Relaxed structures: Al0.0625Ga0.9375Sb/In0.0625Ga0.9375Sb on GaSb(001)

Each layer is strained to the substrate's lattice, and an alloy is one quasirandom cell.

A superlattice of the two layers (Al2Ga44In2Sb48), relaxed in r2SCAN:
96
Lattice="8.6394 0 0 0 8.6394 0 0 0 36.8312" pbc="T T T"
Al 0 0 0.746
Ga 0 4.32 0.75
Ga 4.32 0 0.756
Ga 4.32 4.32 0.811
Sb 2.165 0 2.293
Sb 6.474 0 2.293
Sb 2.146 4.32 2.306
Sb 6.493 4.32 2.306
Ga 2.159 2.157 3.828
Ga 6.481 2.157 3.828
Ga 2.159 6.482 3.828
Ga 6.481 6.482 3.828
Sb 0 2.156 5.356
Sb 4.32 2.161 5.354
Sb 0 6.483 5.356
Sb 4.32 6.479 5.354
Ga 0 0 6.884
Ga 4.32 0 6.883
Ga 0 4.32 6.881
Ga 4.32 4.32 6.882
Sb 2.157 0 8.407
Sb 6.482 0 8.407
Sb 2.161 4.32 8.409
Sb 6.478 4.32 8.409
Ga 2.158 2.159 9.933
Ga 6.482 2.159 9.933
Ga 2.158 6.48 9.933
Ga 6.482 6.48 9.933
Sb 4.32 2.146 11.454
Sb 0 2.165 11.467
Sb 0 6.474 11.467
Sb 4.32 6.493 11.454
Ga 4.32 4.32 12.946
Al 0 0 13.011
Ga 4.32 0 13.007
Ga 0 4.32 13.001
Sb 2.171 0 14.549
Sb 6.468 0 14.549
Sb 2.188 4.32 14.494
Sb 6.451 4.32 14.494
Ga 2.188 2.184 16.049
Ga 6.451 2.184 16.049
Ga 2.188 6.455 16.049
Ga 6.451 6.455 16.049
Sb 0 2.249 17.519
Sb 0 6.39 17.519
Sb 4.32 2.165 17.619
Sb 4.32 6.474 17.619
In 0 0 19.133
Ga 0 4.32 19.136
Ga 4.32 0 19.15
Ga 4.32 4.32 19.156
Sb 2.156 4.32 20.679
Sb 6.483 4.32 20.679
Sb 2.242 0 20.756
Sb 6.397 0 20.756
Ga 2.175 2.179 22.237
Ga 6.465 2.178 22.237
Ga 2.175 6.461 22.237
Ga 6.465 6.461 22.237
Sb 0 2.16 23.75
Sb 0 6.48 23.75
Sb 4.32 2.173 23.773
Sb 4.32 6.466 23.773
Ga 0 0 25.284
Ga 4.32 0 25.289
Ga 0 4.32 25.281
Ga 4.32 4.32 25.286
Sb 2.159 0 26.821
Sb 6.48 0 26.821
Sb 2.172 4.32 26.799
Sb 6.467 4.32 26.799
Ga 2.178 2.174 28.335
Ga 6.462 2.174 28.335
Ga 2.178 6.465 28.335
Ga 6.462 6.465 28.335
Sb 0 2.241 29.82
Sb 0 6.399 29.82
Sb 4.32 2.158 29.896
Sb 4.32 6.482 29.896
In 0 0 31.449
Ga 4.32 0 31.439
Ga 0 4.32 31.427
Ga 4.32 4.32 31.424
Sb 2.165 4.32 32.962
Sb 6.475 4.32 32.962
Sb 2.252 0 33.062
Sb 6.388 0 33.062
Ga 2.184 2.188 34.535
Ga 6.455 2.188 34.535
Ga 2.184 6.451 34.535
Ga 6.455 6.451 34.535
Sb 0 2.171 36.037
Sb 0 6.469 36.037
Sb 4.32 2.188 36.092
Sb 4.32 6.451 36.092
